Relaxed surfaces of LaAu2Zn3 (P6/mmm)

Miller indices refer to the conventional cell with roughly a = 5.4 Å, c = 4.4 Å. A slab's termination, or an adsorbate's site, needn't be the most stable one. Unless it was free, the lattice is the bulk crystal's, which may come from another functional.

A (10-10) slab (6 Au, 3 La and 9 Zn atoms), relaxed in r2SCAN with the first 6 atoms held:
18
Lattice="4.424 0 0 0 5.4781 0 0 0 28.2911" pbc="T T F"
Au 0 0 12.564
Zn 2.212 1.37 13.355
Zn 2.212 4.109 13.355
Au 0 2.739 14.146
La 0 0 15.727
Zn 2.212 2.739 15.727
Au 0 2.739 8.088
Zn 2.212 1.404 8.697
Zn 2.212 4.074 8.697
Au 0 0 9.227
Zn 2.212 0 10.984
La 0 2.739 10.998
Au 0 2.739 17.282
Zn 2.212 1.399 18.098
Zn 2.212 4.079 18.098
Au 0 0 18.92
Zn 2.212 0 20.383
La 0 2.739 20.359

A (10-10) slab (12 Au, 6 La and 18 Zn atoms), relaxed in r2SCAN with the first 14 atoms held:
36
Lattice="7.0414 0 0 1.4823 6.8836 0 0 0 29.8725" pbc="T T F"
Au 0 0 12.564
Au 4.262 3.442 12.564
Zn 4.586 0.86 13.355
Zn 6.717 2.581 13.355
Zn 1.807 4.302 13.355
Zn 3.938 6.023 13.355
Au 2.131 1.721 14.146
Au 6.393 5.163 14.146
La 0 0 15.727
Zn 3.521 0 15.727
Zn 0.741 3.442 15.727
La 4.262 3.442 15.727
Au 2.131 1.721 17.308
Au 6.393 5.163 17.308
Au 6.388 5.159 8.127
Zn 4.549 0.817 8.793
Zn 6.749 2.619 8.794
Zn 1.757 4.275 8.793
Zn 3.981 6.046 8.794
Au 0.077 0.062 9.219
Au 4.179 3.375 9.21
La 2.132 1.721 10.913
Zn 5.649 1.717 11.022
Zn 2.868 5.161 11.022
La 6.391 5.161 11.024
Zn 4.547 0.861 18.161
Zn 6.725 2.624 18.16
Zn 1.799 4.264 18.161
Zn 3.98 6.022 18.16
Au 0 0 18.739
Au 4.265 3.445 19.042
La 2.086 1.684 20.41
La 6.441 5.202 20.417
Zn 5.662 1.714 20.46
Zn 2.867 5.174 20.46
Au 0.003 0.002 21.85

A (11-20) slab (20 Au, 10 La and 30 Zn atoms), relaxed in r2SCAN:
60
Lattice="8.8481 0 0 0 9.4883 0 0 0 29.3352" pbc="T T F"
Zn 2.212 2.265 8.192
Zn 2.212 7.224 8.192
Au 4.458 3.225 9.149
Au 8.814 3.225 9.149
Au 4.458 6.263 9.149
Au 8.814 6.263 9.149
La 0.106 0 9.251
La 4.318 0 9.251
Zn 6.636 4.744 9.326
Zn 2.212 4.744 9.371
Zn 6.636 2.279 10.35
Zn 6.636 7.209 10.35
Zn 2.212 2.343 10.728
Zn 2.212 7.145 10.728
Zn 6.636 0 11.661
Zn 2.212 0 11.867
La 0.049 4.744 11.901
La 4.375 4.744 11.901
Au 4.471 1.564 11.982
Au 8.801 1.564 11.982
Au 4.471 7.924 11.982
Au 8.801 7.924 11.982
Zn 6.636 2.443 13.224
Zn 6.636 7.045 13.224
Zn 2.212 2.399 13.328
Zn 2.212 7.089 13.328
Zn 6.636 4.744 14.639
La 0 0 14.668
La 4.424 0 14.668
Au 0 3.165 14.668
Au 4.424 3.165 14.668
Zn 2.212 4.744 14.696
Au 0 6.323 14.668
Au 4.424 6.323 14.668
Zn 6.636 2.399 16.007
Zn 6.636 7.089 16.007
Zn 2.212 2.443 16.111
Zn 2.212 7.045 16.111
Au 0.047 1.564 17.353
Au 4.377 1.564 17.353
La 4.473 4.744 17.435
La 8.799 4.744 17.435
Au 0.047 7.924 17.353
Au 4.377 7.924 17.353
Zn 6.636 0 17.468
Zn 2.212 0 17.674
Zn 6.636 2.343 18.608
Zn 6.636 7.145 18.608
Zn 2.212 2.279 18.985
Zn 2.212 7.209 18.985
Zn 2.212 4.744 20.009
Zn 6.636 4.744 19.964
La 4.53 0 20.084
La 8.742 0 20.084
Au 0.034 3.225 20.187
Au 4.39 3.225 20.187
Au 0.034 6.263 20.187
Au 4.39 6.263 20.187
Zn 6.636 2.265 21.144
Zn 6.636 7.224 21.144

A (0001) slab (8 Au, 4 La and 12 Zn atoms), relaxed in r2SCAN with the first 12 atoms held:
24
Lattice="5.4781 0 0 -2.739 4.7442 0 0 0 31.1242" pbc="T T F"
La 0 0 12.244
Au 2.739 1.581 12.244
Au 0 3.163 12.244
Zn 2.739 0 14.456
Zn -1.37 2.372 14.456
Zn 1.37 2.372 14.456
La 0 0 16.668
Au 2.739 1.581 16.668
Au 0 3.163 16.668
Zn 2.739 0 18.88
Zn -1.37 2.372 18.88
Zn 1.37 2.372 18.88
La 0 0 7.701
Au 2.739 1.581 7.857
Au 0 3.163 7.857
Zn 2.739 0 10.046
Zn -1.37 2.372 10.046
Zn 1.37 2.372 10.046
La 0 0 21.057
Au 2.739 1.581 21.104
Au 0 3.163 21.104
Zn 2.739 0 23.326
Zn -1.37 2.372 23.326
Zn 1.37 2.372 23.326

A (11-21) slab (20 Au, 10 La and 30 Zn atoms), relaxed in r2SCAN:
60
Lattice="7.0414 0 0 -1.2973 14.023 0 0 0 27.2842" pbc="T T F"
Zn -0.945 13.705 8.241
La 4.95 1.919 9.011
Au -0.002 4.273 8.983
Au 2.143 6.607 8.991
La 4.249 8.946 9.032
Au -0.593 11.195 8.96
Zn 3.994 12.539 9.034
Au 1.564 13.597 8.966
Zn 1.309 1.9 9.051
Zn 4.679 5.547 9.089
Zn 0.664 8.84 9.053
Zn 2.427 4.186 10.132
Zn 1.827 11.202 10.129
Au 2.804 1.767 11.302
Zn 0.304 2.894 11.332
Au 4.88 4.042 11.33
La -0.021 6.429 11.268
Zn 3.532 6.437 11.318
Au 2.153 8.78 11.343
Zn -0.346 9.887 11.312
Au 4.264 11.086 11.314
La -0.632 13.432 11.346
Zn 2.911 13.46 11.326
Zn 5.23 1.643 12.506
Zn 4.595 8.661 12.48
Zn 3.108 0.394 13.637
Au 0.644 1.546 13.65
La 2.78 3.886 13.642
Zn 6.3 3.886 13.642
Au 4.915 6.226 13.634
Zn 2.451 7.377 13.647
Au 0.002 8.559 13.64
La 2.131 10.897 13.642
Zn 5.652 10.897 13.642
Au 4.26 13.236 13.645
Zn 0.329 6.129 14.778
Zn -0.334 13.134 14.804
La 4.894 8.363 15.938
Au 2.109 13.014 15.941
Zn 2.027 1.334 15.966
La 5.581 1.342 16.017
Au 0.68 3.73 15.954
Zn 5.255 4.877 15.953
Au 2.755 6.005 15.982
Zn 1.351 8.334 15.958
Au -0.002 10.709 15.97
Zn 4.608 11.908 15.972
Zn 3.133 3.586 17.152
Zn 2.435 10.592 17.155
Zn 0.881 2.224 18.195
Zn 4.25 5.871 18.233
Zn 0.267 9.255 18.25
Zn 3.598 12.954 18.231
Au 3.416 1.164 18.293
Au 5.561 3.498 18.301
La 0.609 5.853 18.274
Au 2.698 8.198 18.319
Au 4.855 10.6 18.325
La 0.013 12.849 18.252
Zn 5.206 8.09 19.044

A (10-11) slab (20 Au, 10 La and 30 Zn atoms), relaxed in r2SCAN:
60
Lattice="7.0414 0 0 2.7796 10.0933 0 0 0 31.8176" pbc="T T F"
Zn 5.295 8.254 8.062
Au 7.687 9.229 8.445
Au 2.923 4.187 8.618
La 2.775 1.16 9.362
Zn 4.111 6.34 9.443
La 7.708 6.253 9.419
Zn 3.084 8.751 9.385
Zn 6.231 1.165 9.514
Zn 5.25 3.565 9.514
Au 7.718 3.243 10.313
Au 5.582 8.309 10.714
Zn 8.073 9.297 11.118
Zn 3.069 4.345 11.186
Au 5.574 5.34 11.532
Au 0.727 0.29 11.574
La 5.579 2.355 12.594
Zn 7.989 4.859 12.645
La 3.361 7.366 12.625
Zn 2.006 2.385 12.664
Zn 7.032 7.347 12.698
Zn 5.935 10.006 12.698
Au 3.449 4.404 13.796
Au 8.358 9.495 13.78
Zn 0.982 0.438 14.265
Zn 5.882 5.456 14.259
Au 3.457 1.469 14.833
Au 8.333 6.485 14.872
Zn 5.869 0.966 15.942
La 1.297 3.521 15.909
Zn 4.818 3.521 15.909
Zn 3.767 6.076 15.876
Zn 2.687 8.568 15.909
La 6.208 8.568 15.909
Au 1.303 0.557 16.945
Au 6.179 5.573 16.985
Zn 3.754 1.586 17.559
Zn 8.654 6.604 17.553
Au 6.187 2.638 18.022
Au 4.058 7.641 18.038
Zn 6.48 7.129 19.12
Zn 5.384 9.789 19.119
Zn 1.647 2.183 19.173
La 4.057 4.687 19.223
Zn 7.63 4.657 19.154
La 9.055 9.77 19.192
Au 1.868 6.752 20.244
Au 4.062 1.702 20.286
Zn 6.567 2.697 20.631
Zn 4.342 7.838 20.7
Au 6.833 8.826 21.104
Au 1.918 3.799 21.505
Zn 4.386 3.477 22.303
Zn 3.405 5.877 22.304
Zn 5.525 0.702 22.375
La 1.928 0.789 22.399
Zn 9.332 8.384 22.432
La 6.861 5.882 22.455
Au 6.713 2.855 23.2
Au 4.729 7.907 23.372
Zn 7.121 8.882 23.756

A (20-21) slab (20 Au, 10 La and 30 Zn atoms), relaxed in r2SCAN:
60
Lattice="5.4781 0 0 0 20.0794 0 0 0 26.0927" pbc="T T F"
La 0 0.026 8.022
Au 2.739 4.665 8.619
Au 0 14.675 8.619
Zn 2.739 1.968 8.864
Zn 0 11.997 8.936
Zn 1.439 16.939 9.012
Zn 4.039 16.939 9.012
Au 2.739 19.31 9.028
Zn 1.303 6.914 9.067
Zn 4.176 6.914 9.067
Au 0 9.317 9.291
La 0 3.849 9.858
La 2.739 13.935 9.877
Au 2.739 8.62 10.511
Au 0 18.59 10.612
Zn 1.372 0.835 10.9
Zn 4.106 0.835 10.9
Zn 2.739 5.86 11.044
Zn 1.354 10.83 11.027
Zn 4.124 10.83 11.027
Zn 0 15.892 11.027
Au 2.739 3.135 11.356
Au 0 13.173 11.377
La 0 7.811 12.003
La 2.739 17.863 11.994
Au 0 2.414 12.644
Au 2.739 12.437 12.671
Zn 1.37 4.728 13.046
Zn 4.109 4.728 13.046
Zn 1.37 14.767 13.046
Zn 4.109 14.767 13.046
Zn 0 19.83 13.026
Zn 2.739 9.705 13.066
Au 2.739 7.041 13.449
Au 0 17.098 13.422
La 2.739 1.644 14.09
La 0 11.671 14.098
Au 0 6.32 14.737
Au 2.739 16.361 14.715
Zn 0 3.595 15.048
Zn 2.739 13.642 15.066
Zn 1.385 18.705 15.066
Zn 4.093 18.705 15.066
Zn 1.367 8.62 15.192
Zn 4.111 8.62 15.192
Au 2.739 10.944 15.481
Au 0 0.835 15.581
La 2.739 5.606 16.235
La 0 15.6 16.215
Au 2.739 0.138 16.801
Zn 1.436 2.541 17.025
Zn 4.042 2.541 17.025
Au 0 10.225 17.065
Zn 1.3 12.596 17.081
Zn 4.178 12.596 17.081
Zn 0 7.487 17.229
Zn 2.739 17.537 17.157
Au 0 4.79 17.473
Au 2.739 14.86 17.473
La 2.739 9.429 18.071

A (21-31) slab (28 Au, 14 La and 42 Zn atoms), relaxed in r2SCAN:
84
Lattice="10.469 0 0 4.8604 13.2175 0 0 0 27.2727" pbc="T T F"
Au 9.014 0.588 8.223
Zn 14.04 11.178 8.152
Au 11.502 7.187 8.288
Zn 7.506 2.731 8.735
Zn 9.938 9.321 8.734
La 11.043 12.535 8.735
La 8.611 5.934 8.777
Zn 3.293 5.91 8.881
Zn 5.798 12.574 8.891
Au 5.728 4.692 9.137
Au 8.171 11.304 9.144
Zn 5.363 7.328 9.547
Au 5.401 9.96 9.535
Zn 2.996 0.769 9.561
Au 2.923 3.43 9.721
Zn 11.578 5.365 10.213
La 12.914 8.962 10.241
Zn 5.224 2.27 10.286
La 10.471 2.282 10.299
Zn 7.68 8.916 10.369
Zn 14.164 12.242 10.502
Au 7.553 1.07 10.929
Au 9.999 7.667 10.933
Zn 9.881 10.395 11.138
Zn 7.407 3.773 11.171
Au 7.168 6.456 11.424
Au 9.598 13.066 11.446
Zn 9.555 5.182 11.889
Zn 5.509 8.553 11.93
La 6.721 11.815 11.949
Zn 3.056 1.922 11.998
La 4.308 5.202 11.967
Zn 11.969 11.814 11.955
Au 11.908 4.003 12.588
Au 14.324 10.599 12.572
Zn 11.704 6.694 12.72
Zn 9.247 0.143 12.849
Au 9.049 2.809 13.124
Au 11.478 9.392 13.095
La 6.171 1.584 13.634
Zn 7.384 4.886 13.636
Zn 3.363 8.171 13.602
La 8.598 8.187 13.638
Zn 9.815 11.494 13.636
Zn 0.936 1.6 13.67
Au 5.72 6.962 14.149
Au 3.291 0.379 14.178
Zn 5.522 9.628 14.423
Zn 3.065 3.077 14.553
Au 2.861 5.768 14.684
Au 5.306 12.39 14.701
Zn 9.26 1.218 15.343
La 10.461 4.569 15.306
Zn 11.712 7.849 15.275
Zn 7.66 11.175 15.318
La 12.908 11.173 15.324
Zn 5.214 4.589 15.384
Au 7.601 3.315 15.849
Au 10.031 9.922 15.827
Zn 7.362 5.998 16.102
Zn 9.748 12.594 16.135
Au 4.77 2.104 16.339
Au 7.216 8.701 16.344
Zn 5.465 10.747 16.77
Zn 7.088 0.855 16.903
La 1.855 0.809 17.031
La 4.298 7.489 16.974
Zn 9.545 7.501 16.987
Zn 3.191 4.406 17.059
Au 11.846 6.341 17.552
Zn 9.406 2.443 17.726
Zn 11.773 9.002 17.712
Au 14.228 13.028 17.738
Au 9.04 5.079 18.136
Au 11.458 11.684 18.128
Zn 11.476 3.861 18.392
Zn 13.831 10.414 18.381
Zn 4.831 0.45 18.539
La 6.158 3.837 18.495
Zn 7.263 7.04 18.537
La 8.586 10.453 18.537
Au 3.267 2.584 18.985
Au 5.755 9.183 19.05
Zn 5.59 11.81 19.12

A (30-31) slab (14 Au, 7 La and 21 Zn atoms), relaxed in r2SCAN with the first 13 atoms held:
42
Lattice="5.4781 0 0 2.739 14.0946 0 0 0 26.0638" pbc="T T F"
Zn 2.739 10.415 11.543
Au 5.478 3.101 12.287
Zn 1.37 5.45 12.287
Zn 4.109 5.45 12.287
Au 2.739 7.8 12.287
La 5.478 12.498 12.287
Zn 5.478 0.486 13.032
La 2.739 2.569 13.776
Au 5.478 7.267 13.776
Zn 4.109 9.616 13.776
Zn 6.848 9.616 13.776
Au 2.739 11.965 13.776
Zn 5.478 4.652 14.521
La 5.48 0.138 8.083
Zn 2.74 1.951 8.695
Au 5.48 13.4 9.171
La 5.479 3.954 9.349
Au 2.74 8.836 9.343
Zn 4.154 11.119 9.399
Zn 6.803 11.116 9.394
Zn 2.735 6.277 10.024
Au 2.742 3.73 10.704
La 5.479 8.281 10.752
Au 2.738 12.998 10.805
Zn 1.386 1.257 10.856
Zn 4.094 1.257 10.855
La 2.739 6.758 15.24
Au 5.476 11.452 15.191
Zn 4.115 13.812 15.216
Zn 6.846 13.808 15.218
Au 5.48 2.003 15.379
Zn 5.479 8.794 15.923
Au 2.743 1.472 16.681
Zn 1.431 3.829 16.687
Zn 4.05 3.83 16.686
La 2.735 10.928 16.759
Au 5.478 6.089 16.905
Zn 5.481 13.006 17.439
Au 2.739 5.779 17.985
Zn 4.052 8.117 18.006
Zn 6.903 8.119 18.008
Au 5.474 10.413 18.12

A (21-30) slab (12 Au, 6 La and 18 Zn atoms), relaxed in r2SCAN with the first 15 atoms held:
36
Lattice="4.424 0 0 0 14.4937 0 0 0 26.6976" pbc="T T F"
Zn 2.212 0.518 11.406
Zn 2.212 7.764 11.406
Au 0 13.458 11.705
Zn 2.212 3.106 12.303
La 0 10.353 12.303
Au 0 7.247 12.901
Zn 2.212 5.694 13.199
Zn 2.212 12.941 13.199
Au 0 4.141 13.498
La 0 1.035 14.096
Zn 2.212 8.282 14.096
Au 0 12.423 14.694
Zn 2.212 3.623 14.993
Zn 2.212 10.87 14.993
Au 0 9.317 15.291
Zn 2.212 12.253 8.086
La 0 0.017 8.796
Zn 2.212 7.133 8.975
Au 0 11.341 9.205
Zn 2.212 2.587 9.697
Au 0 8.329 9.743
Zn 2.212 9.906 9.782
La 0 5.134 10.455
Zn 2.212 12.47 10.617
Au 0 2.089 11.06
La 0 6.203 15.836
Zn 2.212 13.315 16.121
Zn 2.212 1.488 16.694
Au 0 3.004 16.68
Zn 2.212 9.035 16.947
Au 0 0.045 16.963
Zn 2.212 4.245 17.587
La 0 11.365 17.57
Au 0 8.251 18.205
Zn 2.212 6.819 18.484
Au 0 5.306 18.6
